Relaxed structures: P63/mmc Ru2B3(10-12) on Pmc21 AlGaN2(010) [wurtzite (10-10)]

2 cells of Ru2B3(10-12) on 5 of AlGaN2(010), with [1-210] along [10-1]; the film is strained by +3.9% and −3.6% in the plane and +0.1% along its normal. The learned potential PET-MAD placed the film on the substrate, for up to three pairs of terminations. DFT then relaxed up to 6 Å on each side of the interface, with the rest of the substrate held and the rest of the film rigid, and the same atoms of each slab alone.

The interface (40 Al, 60 B, 40 Ga, 80 N and 40 Ru atoms), relaxed in r2SCAN+rVV10:
260
Lattice="3.1415 5.0877 0 -12.5658 5.0877 0 0 0 46.08" pbc="T T F"
N -3.141 1.965 6.833
N 0 1.965 6.833
N -9.424 7.053 6.833
N -6.283 7.052 6.833
N -3.141 7.052 6.833
Ga 0 0.17 7.046
Ga -9.425 5.258 7.046
Ga -6.283 5.258 7.046
Ga -3.142 5.258 7.046
Ga 0 5.258 7.046
Al -4.711 2.531 7.595
Al -1.57 2.531 7.595
Al -10.994 7.619 7.595
Al -7.852 7.619 7.595
Al -4.711 7.619 7.595
N -7.853 4.422 7.702
N -4.712 4.422 7.702
N -1.57 4.422 7.702
N 1.571 4.422 7.702
N -7.853 9.51 7.702
N -1.571 1.895 9.437
N -10.995 6.983 9.437
N -7.854 6.983 9.437
N -4.713 6.983 9.437
N -1.571 6.983 9.437
Al -10.995 5.1 9.521
Al -7.854 5.1 9.521
Al -4.712 5.1 9.521
Al -1.571 5.1 9.521
Al 1.571 5.1 9.521
N -9.425 4.499 10.346
N -6.283 4.499 10.346
N -3.142 4.499 10.346
N 0 4.499 10.346
N -9.425 9.587 10.346
Ga -3.142 2.53 10.365
Ga -0.001 2.53 10.365
Ga -9.425 7.618 10.365
Ga -6.283 7.618 10.365
Ga -3.142 7.618 10.365
Ga 0 0.002 12.204
N -3.142 1.963 12.233
N 0 1.963 12.233
Ga -9.424 5.09 12.204
Ga -6.283 5.09 12.204
Ga -3.142 5.09 12.204
Ga 0 5.09 12.204
N -9.424 7.051 12.233
N -6.283 7.051 12.233
N -3.141 7.051 12.233
Al -4.712 2.544 13.105
Al -1.571 2.544 13.105
Al 1.571 2.544 13.105
N -7.854 4.433 13.143
N -4.712 4.433 13.143
N -1.571 4.433 13.143
N 1.571 4.433 13.143
Al -7.854 7.632 13.105
Al -4.712 7.632 13.105
N -7.854 9.52 13.143
N -1.571 1.889 14.87
Al -10.995 5.088 14.908
Al -7.854 5.088 14.908
Al -4.712 5.088 14.908
Al -1.571 5.088 14.908
Al 1.571 5.088 14.908
N -10.995 6.976 14.87
N -7.854 6.976 14.87
N -4.712 6.976 14.87
N -1.571 6.976 14.87
Ga -6.283 2.546 15.809
Ga -3.141 2.546 15.809
Ga 0 2.546 15.809
N -9.424 4.507 15.78
N -6.283 4.507 15.78
N -3.142 4.507 15.78
N 0 4.507 15.78
Ga -9.424 7.634 15.809
Ga -6.283 7.634 15.809
N -9.424 9.595 15.78
Ga 0 0.002 17.639
Ga -9.424 5.09 17.639
Ga -6.283 5.09 17.639
Ga -3.142 5.09 17.639
Ga 0 5.09 17.639
N -3.142 1.963 17.668
N 0 1.963 17.668
N -9.424 7.051 17.668
N -6.283 7.051 17.668
N -3.141 7.051 17.668
Al -4.712 2.544 18.54
Al -1.571 2.544 18.54
Al 1.571 2.544 18.54
Al -7.854 7.632 18.54
Al -4.712 7.632 18.54
N -7.854 4.433 18.578
N -4.712 4.433 18.578
N -1.571 4.433 18.578
N 1.571 4.433 18.578
N -7.854 9.52 18.578
N -1.571 1.889 20.306
Al -10.995 5.088 20.343
Al -7.854 5.088 20.343
Al -4.712 5.088 20.343
Al -1.571 5.088 20.343
Al 1.571 5.088 20.343
N -10.995 6.976 20.306
N -7.854 6.976 20.306
N -4.712 6.976 20.306
N -1.571 6.976 20.306
Ga -6.283 2.546 21.244
Ga -3.141 2.546 21.244
Ga 0 2.546 21.244
N -9.424 4.507 21.215
N -6.283 4.507 21.215
N -3.142 4.507 21.215
N 0 4.507 21.215
Ga -9.424 7.634 21.244
Ga -6.283 7.634 21.244
N -9.424 9.595 21.215
N -3.143 1.985 23.14
N -0.028 1.965 23.099
Ga -9.403 5.083 23.058
Ga -6.274 5.077 23.079
Ga -3.154 5.096 23.08
Ga -0.015 5.115 23.064
Ga 3.129 5.092 23.054
N -9.435 7.044 23.085
N -6.242 7.032 23.079
N -3.102 7.051 23.116
Al 1.546 2.552 23.929
Al -7.826 7.612 23.894
N -7.849 9.495 23.907
Al -1.568 2.563 24.026
N -7.844 4.411 23.993
N 1.548 4.44 23.98
N -1.578 4.465 24.022
Al -4.677 7.619 23.983
Al -4.706 2.575 24.056
N -4.715 4.454 24.05
N -7.816 6.889 25.608
Al -11.012 5.02 25.665
N -11.03 6.903 25.669
N -1.555 1.875 25.82
Al -7.846 5.012 25.788
Al -4.745 5.111 25.838
Al 1.586 5.072 25.753
Al -1.6 5.185 25.752
N -4.619 6.984 25.751
N -4.671 1.975 25.902
Ga -9.399 7.597 26.418
N -9.419 9.512 26.448
N -9.48 4.355 26.506
N -0.026 4.425 26.551
N -3.138 4.621 26.628
Ga -6.252 7.434 26.649
Ga 0.054 2.329 26.847
Ga -3.066 2.616 26.842
N -6.302 4.576 26.757
Ga -6.294 2.596 26.974
B -0.173 4.695 27.891
B -9.767 4.409 27.975
B -2.962 4.858 28.094
B -8.364 6.924 28.369
Ru -10.372 6.487 28.531
Ru -8.8 9.039 28.485
Ru -6.605 5.755 28.773
B -2.739 3.329 28.908
B -1.531 5.224 28.914
Ru -5.011 8.283 28.947
B -8.659 5.297 29.113
B -7.077 7.936 29.085
B 0.618 2.588 29.163
B 2.258 5.02 29.482
Ru -1.273 1.988 29.616
Ru -2.908 6.692 29.748
Ru 0.279 4.549 29.761
Ru -4.41 4.254 29.856
B -5.003 6.387 30.035
B -6.454 3.81 30.05
B -9.703 6.055 30.461
B -8.122 8.607 30.472
B -2.815 3.059 30.652
Ru -11.773 5.628 30.732
B -1.289 5.635 30.655
Ru -10.21 8.194 30.741
B -4.459 2.368 31.066
Ru -8.028 4.936 31.195
B -2.887 4.931 31.17
Ru -6.482 7.456 31.198
B -10.103 4.515 31.481
B -8.55 7.053 31.485
B -0.753 1.654 31.673
B 0.854 4.159 31.833
Ru -2.815 1.257 31.966
Ru -1.241 3.787 31.985
Ru -5.954 3.437 32.198
Ru -4.387 6.002 32.226
B -6.446 5.601 32.469
B -4.875 8.148 32.464
B -11.181 5.276 32.754
B -9.625 7.827 32.761
B -4.316 2.325 33.002
Ru 0.859 2.313 33.02
B -2.748 4.866 33.031
Ru 2.443 4.88 33.031
B -4.352 4.148 33.504
Ru -9.542 4.15 33.531
Ru -7.971 6.694 33.531
B -2.781 6.692 33.504
B -10.047 6.296 33.795
B -8.476 8.839 33.795
B -0.643 3.41 34.048
B 0.928 5.954 34.048
Ru -2.709 3.034 34.301
Ru -1.138 5.578 34.301
Ru -5.872 5.216 34.556
Ru -4.301 7.76 34.556
B -7.953 4.85 34.823
B -6.382 7.394 34.823
B -11.117 7.03 35.091
B -9.546 9.574 35.091
Ru -0.621 1.53 35.328
Ru 0.95 4.074 35.328
B -4.236 4.095 35.36
B -2.665 6.639 35.36
B -5.842 3.382 35.841
B -4.271 5.926 35.841
Ru -9.474 5.906 35.872
Ru -7.904 8.45 35.872
B -11.561 5.511 36.159
B -9.99 8.055 36.159
B -2.109 2.62 36.37
B -0.538 5.164 36.37
Ru -4.2 2.266 36.6
Ru -2.63 4.81 36.6
Ru -7.343 4.432 36.869
Ru -5.772 6.976 36.869
B -9.439 4.048 37.21
B -7.869 6.592 37.21
B -0.122 1.194 37.535
B 1.449 3.738 37.535
B -5.716 3.323 37.74
Ru -0.603 3.32 37.674
B -4.145 5.867 37.74
Ru 0.968 5.864 37.674
B -5.713 5.103 38.189
Ru -11.021 5.156 38.215
B -4.143 7.647 38.189
Ru -9.45 7.7 38.215
B 1.059 2.195 38.383
B 2.63 4.739 38.383
B -3.488 1.935 38.729
B -1.917 4.479 38.729
Ru -4.015 3.983 38.858
Ru -2.444 6.527 38.858
Ru -8.811 3.662 39.129
Ru -7.241 6.206 39.129
B -9.157 5.685 39.24
B -7.586 8.229 39.24

The strained slab of P63/mmc Ru2B3(10-12) alone (60 B and 40 Ru atoms), relaxed in r2SCAN+rVV10:
100
Lattice="3.1415 5.0877 0 -12.5658 5.0877 0 0 0 24" pbc="T T F"
B -9.909 4.326 6.489
B -8.334 6.864 6.49
Ru -10.34 6.402 6.723
Ru -8.781 8.942 6.73
B -3.124 1.481 6.871
B -2.746 4.824 6.912
B -2.944 3.166 7.045
B -1.388 5.736 6.987
Ru -6.614 5.748 7.201
Ru -5.047 8.291 7.201
B -8.652 5.284 7.273
B -7.088 7.837 7.27
B 0.69 2.487 7.567
B 2.295 4.99 7.702
Ru -1.286 1.969 7.887
Ru 0.317 4.55 7.859
Ru -4.436 4.205 8.178
Ru -2.879 6.758 8.177
B -6.52 3.833 8.3
B -4.962 6.394 8.303
B -9.704 6.041 8.672
B -8.155 8.601 8.685
B -2.791 3.071 8.937
B -1.22 5.623 8.917
Ru -11.779 5.665 8.976
Ru -10.234 8.165 8.966
B -4.422 2.38 9.408
B -2.854 4.934 9.433
Ru -8.066 4.921 9.454
Ru -6.498 7.469 9.456
B -10.137 4.51 9.721
B -8.566 7.051 9.72
B -0.741 1.666 9.946
B 0.831 4.219 9.913
Ru -2.791 1.26 10.236
Ru -1.219 3.809 10.222
Ru -5.957 3.452 10.473
Ru -4.388 5.999 10.486
B -6.458 5.605 10.716
B -4.887 8.151 10.715
B -11.195 5.283 11.008
B -9.626 7.821 11.004
B -4.32 2.323 11.272
Ru 0.864 2.327 11.266
B -2.747 4.867 11.283
Ru 2.433 4.866 11.256
Ru -9.546 4.15 11.78
B -4.356 4.148 11.753
Ru -7.975 6.694 11.78
B -2.785 6.692 11.753
B -10.051 6.295 12.044
B -8.48 8.839 12.044
B -0.647 3.41 12.296
B 0.924 5.954 12.296
Ru -2.713 3.034 12.55
Ru -1.143 5.578 12.55
Ru -5.876 5.216 12.805
Ru -4.305 7.759 12.805
B -7.957 4.85 13.072
B -6.386 7.394 13.072
B -11.121 7.03 13.34
B -9.55 9.574 13.34
Ru -0.625 1.53 13.577
B -4.24 4.095 13.609
Ru 0.946 4.074 13.577
B -2.669 6.639 13.609
B -5.846 3.382 14.09
Ru -9.478 5.906 14.12
B -4.275 5.926 14.09
Ru -7.908 8.45 14.12
B -11.565 5.511 14.408
B -9.994 8.055 14.408
B -2.113 2.62 14.619
B -0.542 5.163 14.619
Ru -4.205 2.266 14.849
Ru -2.634 4.81 14.849
Ru -7.347 4.432 15.118
Ru -5.776 6.976 15.118
B -9.443 4.048 15.459
B -7.873 6.592 15.459
B -0.126 1.194 15.784
B 1.445 3.738 15.784
Ru -0.607 3.32 15.923
Ru 0.964 5.864 15.923
B -5.72 3.322 15.989
B -4.149 5.866 15.989
B -5.718 5.103 16.438
B -4.147 7.647 16.438
Ru -11.025 5.156 16.464
Ru -9.454 7.7 16.464
B 1.055 2.195 16.632
B 2.626 4.739 16.632
B -3.492 1.935 16.978
B -1.921 4.479 16.978
Ru -4.019 3.983 17.107
Ru -2.448 6.527 17.107
Ru -8.816 3.662 17.378
Ru -7.245 6.206 17.378
B -9.161 5.685 17.489
B -7.59 8.229 17.489

The interface (40 Al, 60 B, 40 Ga, 80 N and 40 Ru atoms), relaxed in r2SCAN+rVV10:
260
Lattice="3.1415 5.0877 0 -12.5658 5.0877 0 0 0 46.08" pbc="T T F"
N -3.141 1.965 6.864
N 0 1.965 6.864
N -9.424 7.053 6.864
N -6.283 7.052 6.864
N -3.141 7.052 6.864
Ga 0 0.17 7.078
Ga -9.425 5.258 7.078
Ga -6.283 5.258 7.078
Ga -3.142 5.258 7.078
Ga 0 5.258 7.078
Al -4.711 2.531 7.626
Al -1.57 2.531 7.626
Al -10.994 7.619 7.626
Al -7.852 7.619 7.626
Al -4.711 7.619 7.626
N -7.853 4.422 7.733
N -4.712 4.422 7.733
N -1.57 4.422 7.733
N 1.571 4.422 7.733
N -7.853 9.51 7.733
N -1.571 1.895 9.468
N -10.995 6.983 9.468
N -7.854 6.983 9.468
N -4.713 6.983 9.468
N -1.571 6.983 9.468
Al -10.995 5.1 9.552
Al -7.854 5.1 9.552
Al -4.712 5.1 9.552
Al -1.571 5.1 9.552
Al 1.571 5.1 9.552
Ga -3.142 2.53 10.396
Ga -0.001 2.53 10.396
N -9.425 4.499 10.378
N -6.283 4.499 10.378
N -3.142 4.499 10.378
N 0 4.499 10.378
Ga -9.425 7.618 10.396
Ga -6.283 7.618 10.396
Ga -3.142 7.618 10.396
N -9.425 9.587 10.378
Ga 0 0.002 12.235
Ga -9.424 5.09 12.235
Ga -6.283 5.09 12.235
Ga -3.142 5.09 12.235
Ga 0 5.09 12.235
N -3.142 1.963 12.265
N 0 1.963 12.265
N -9.424 7.051 12.265
N -6.283 7.051 12.265
N -3.141 7.051 12.265
Al -4.712 2.544 13.137
Al -1.571 2.544 13.137
Al 1.571 2.544 13.137
Al -7.854 7.632 13.137
Al -4.712 7.632 13.137
N -7.854 4.433 13.174
N -4.712 4.433 13.174
N -1.571 4.433 13.174
N 1.571 4.433 13.174
N -7.854 9.52 13.174
N -1.571 1.889 14.902
Al -10.995 5.088 14.939
Al -7.854 5.088 14.939
Al -4.712 5.088 14.939
Al -1.571 5.088 14.939
Al 1.571 5.088 14.939
N -10.995 6.976 14.902
N -7.854 6.976 14.902
N -4.712 6.976 14.902
N -1.571 6.976 14.902
Ga -6.283 2.546 15.84
Ga -3.141 2.546 15.84
Ga 0 2.546 15.84
N -9.424 4.507 15.811
N -6.283 4.507 15.811
N -3.142 4.507 15.811
N 0 4.507 15.811
Ga -9.424 7.634 15.84
Ga -6.283 7.634 15.84
N -9.424 9.595 15.811
Ga 0 0.002 17.671
N -3.142 1.963 17.7
N 0 1.963 17.7
Ga -9.424 5.09 17.671
Ga -6.283 5.09 17.671
Ga -3.142 5.09 17.671
Ga 0 5.09 17.671
N -9.424 7.051 17.7
N -6.283 7.051 17.7
N -3.141 7.051 17.7
Al -4.712 2.544 18.572
Al -1.571 2.544 18.572
Al 1.571 2.544 18.572
N -7.854 4.433 18.609
N -4.712 4.433 18.609
N -1.571 4.433 18.609
N 1.571 4.433 18.609
Al -7.854 7.632 18.572
Al -4.712 7.632 18.572
N -7.854 9.52 18.609
N -1.571 1.889 20.337
N -10.995 6.976 20.337
N -7.854 6.976 20.337
N -4.712 6.976 20.337
N -1.571 6.976 20.337
Al -10.995 5.088 20.374
Al -7.854 5.088 20.374
Al -4.712 5.088 20.374
Al -1.571 5.088 20.374
Al 1.571 5.088 20.374
N -9.424 4.507 21.246
N -6.283 4.507 21.246
N -3.142 4.507 21.246
N 0 4.507 21.246
N -9.424 9.595 21.246
Ga -6.283 2.546 21.275
Ga -3.141 2.546 21.275
Ga 0 2.546 21.275
Ga -9.424 7.634 21.275
Ga -6.283 7.634 21.275
Ga -0.027 0.024 23.103
N -3.131 1.959 23.139
N -0.034 1.979 23.121
Ga -9.419 5.091 23.097
Ga -6.272 5.076 23.105
Ga -3.128 5.075 23.128
Ga -0.012 5.094 23.126
N -6.274 7.035 23.096
N -3.117 7.034 23.138
N -9.436 7.053 23.109
Al 1.549 2.591 23.926
Al -7.842 7.625 23.947
Al -4.686 2.523 24.031
N -7.847 4.424 24.017
N -4.703 4.408 24.045
Al -4.714 7.628 23.961
N -7.88 9.509 23.977
Al -1.585 2.531 24.068
N -1.557 4.429 24.119
N 1.555 4.472 24.113
N -11.06 6.989 25.614
Al -10.976 5.089 25.713
N -7.801 6.941 25.673
N -4.736 6.934 25.692
Al -7.824 5.05 25.829
Al -4.744 5.051 25.818
N -1.496 6.947 25.819
N -1.604 1.877 25.861
Al -1.549 5.069 25.913
Al 1.517 5.077 25.941
N -9.448 4.508 26.559
Ga -9.462 7.332 26.552
Ga -3.142 7.549 26.591
N -6.282 4.433 26.678
N -3.157 4.502 26.715
Ga -6.273 7.655 26.721
Ga 0.03 2.456 26.772
N -9.376 9.686 26.759
N -0.037 4.462 26.924
Ga -3.144 2.517 26.952
B -12.033 5.348 27.949
B -3.252 4.845 28.154
Ru -9.915 5.71 28.396
Ru -8.37 8.371 28.428
B -0.084 4.381 28.491
Ru -5.175 6.21 28.583
Ru -6.634 3.6 28.728
B -3.106 6.563 28.751
B -1.694 1.757 29.014
Ru 0.39 2.092 29.21
B -8.347 4.678 29.256
Ru 1.965 4.722 29.254
B -6.841 7.307 29.32
B -10.045 7.583 29.285
Ru -3.326 2.925 29.576
Ru -1.747 5.38 29.732
B -1.224 3.317 29.833
B -6.808 5.517 29.765
B -5.221 8.015 29.757
B 0.267 5.816 29.859
B -10.581 6.128 30.359
B -8.989 8.752 30.383
Ru -8.476 6.577 30.627
Ru -6.87 9.088 30.655
Ru -5.326 4.392 30.881
Ru -3.748 6.915 30.862
B -4.803 2.228 30.982
B -3.272 4.733 31.069
B 1.414 5.078 31.247
B -0.184 2.531 31.259
Ru -12.187 5.465 31.603
Ru -10.643 8.008 31.575
B -6.949 5.504 31.651
B -5.376 8.038 31.67
Ru -1.781 3.63 32.097
B -6.913 3.674 32.113
B -5.354 6.215 32.118
Ru -0.202 6.196 32.079
B -1.279 1.511 32.352
B 0.283 4.069 32.351
B -10.649 4.402 32.675
B -9.093 6.957 32.659
Ru -8.565 4.803 32.907
Ru -7.003 7.333 32.918
Ru -5.418 2.58 33.154
Ru -3.846 5.129 33.165
B -3.359 2.961 33.411
B -1.789 5.505 33.411
B -0.199 0.764 33.658
B 1.372 3.308 33.658
Ru -10.687 6.244 33.924
Ru -9.117 8.788 33.924
B -7.067 3.706 33.951
B -5.496 6.25 33.951
Ru -1.841 1.885 34.447
B -5.46 4.426 34.429
Ru -0.27 4.428 34.447
B -3.889 6.97 34.429
B 0.237 2.284 34.705
B 1.808 4.827 34.705
B -9.156 5.17 34.973
B -7.586 7.714 34.973
Ru -7.087 5.559 35.222
Ru -5.516 8.103 35.222
Ru -3.937 3.364 35.47
Ru -2.367 5.908 35.47
B -1.873 3.749 35.766
B -0.302 6.293 35.766
B -11.261 6.617 35.998
B -9.691 9.161 35.998
Ru -10.751 4.482 36.252
B -5.576 4.486 36.285
Ru -9.18 7.026 36.252
B -4.005 7.029 36.285
B -5.528 2.646 36.774
Ru -0.355 2.658 36.756
B -3.957 5.19 36.774
Ru 1.215 5.202 36.756
B 0.161 0.515 37.031
B 1.732 3.059 37.031
B -7.588 5.933 37.42
B -6.017 8.477 37.42
Ru -7.115 3.77 37.559
Ru -5.544 6.314 37.559
Ru -2.434 4.095 37.821
Ru -0.864 6.638 37.821
B -1.991 2.008 38.131
B -0.42 4.551 38.131
B -11.333 4.845 38.428
B -9.762 7.389 38.428
Ru -9.297 5.318 38.472
Ru -7.726 7.861 38.472
B -5.719 2.607 38.698
B -4.148 5.151 38.698
B -4.379 3.531 38.841
B -2.808 6.074 38.841
Ru -0.449 0.868 38.995
Ru 1.122 3.412 38.995
B -11.024 6.432 39.202
B -9.454 8.976 39.202

The strained slab of P63/mmc Ru2B3(10-12) alone (60 B and 40 Ru atoms), relaxed in r2SCAN+rVV10:
100
Lattice="3.1415 5.0877 0 -12.5658 5.0877 0 0 0 25.6" pbc="T T F"
B -11.845 5.3 7.285
B -10.278 7.852 7.301
Ru -9.938 5.838 7.452
Ru -8.381 8.381 7.453
Ru -6.819 3.669 7.703
B -4.717 3.986 7.831
Ru -5.176 6.08 7.751
B -1.612 1.801 8.209
B -0.048 4.341 8.2
Ru 0.463 2.197 8.327
B -5.339 2.37 8.31
Ru 2.02 4.756 8.328
B -6.832 7.197 8.287
B -8.476 4.725 8.448
B -6.852 5.465 8.817
B -5.319 7.998 8.823
Ru -3.268 2.896 8.934
Ru -1.67 5.483 8.925
B -1.204 3.332 9.05
B 0.375 5.861 9.11
B -10.553 6.181 9.401
B -8.998 8.742 9.388
Ru -8.457 6.579 9.703
Ru -6.919 9.111 9.727
Ru -3.776 6.947 9.941
Ru -5.336 4.394 9.976
B -4.844 2.214 10.2
B -3.247 4.793 10.163
B -0.121 2.552 10.4
B 1.455 5.092 10.412
Ru -12.179 5.505 10.689
B -6.973 5.518 10.743
Ru -10.6 8.04 10.686
B -5.409 8.047 10.727
B -6.944 3.676 11.213
Ru -1.755 3.67 11.233
B -5.367 6.23 11.209
Ru -0.185 6.209 11.246
B -1.256 1.548 11.48
B 0.316 4.081 11.48
B -10.656 4.431 11.757
B -9.081 6.966 11.752
Ru -8.575 4.81 12.012
Ru -7.004 7.353 12.014
Ru -5.419 2.608 12.263
Ru -3.846 5.158 12.255
B -3.351 2.985 12.52
B -1.781 5.529 12.52
B -0.19 0.788 12.767
B 1.38 3.332 12.767
Ru -10.679 6.269 13.033
Ru -9.108 8.813 13.033
B -7.059 3.73 13.06
B -5.488 6.274 13.06
B -5.452 4.45 13.538
B -3.881 6.994 13.538
Ru -1.833 1.909 13.556
Ru -0.262 4.453 13.556
B 0.245 2.308 13.813
B 1.816 4.852 13.813
B -9.148 5.195 14.082
B -7.577 7.739 14.082
Ru -7.079 5.583 14.331
Ru -5.508 8.127 14.331
Ru -3.929 3.388 14.579
Ru -2.359 5.932 14.579
B -1.864 3.773 14.875
B -0.294 6.317 14.875
B -11.253 6.641 15.107
B -9.682 9.185 15.107
Ru -10.743 4.506 15.361
B -5.567 4.51 15.395
Ru -9.172 7.05 15.361
B -3.997 7.054 15.395
B -5.52 2.671 15.883
Ru -0.347 2.682 15.865
B -3.949 5.215 15.883
Ru 1.224 5.226 15.865
B 0.17 0.539 16.14
B 1.74 3.083 16.14
B -7.58 5.957 16.529
B -6.009 8.501 16.529
Ru -7.107 3.794 16.668
Ru -5.536 6.338 16.668
Ru -2.426 4.119 16.93
Ru -0.856 6.663 16.93
B -1.983 2.032 17.24
B -0.412 4.576 17.24
B -11.325 4.87 17.537
B -9.754 7.414 17.537
Ru -9.289 5.342 17.581
Ru -7.718 7.886 17.581
B -5.711 2.631 17.807
B -4.14 5.175 17.807
B -4.37 3.555 17.95
B -2.8 6.099 17.95
Ru -0.441 0.892 18.104
Ru 1.13 3.436 18.104
B -11.016 6.456 18.311
B -9.446 9 18.311
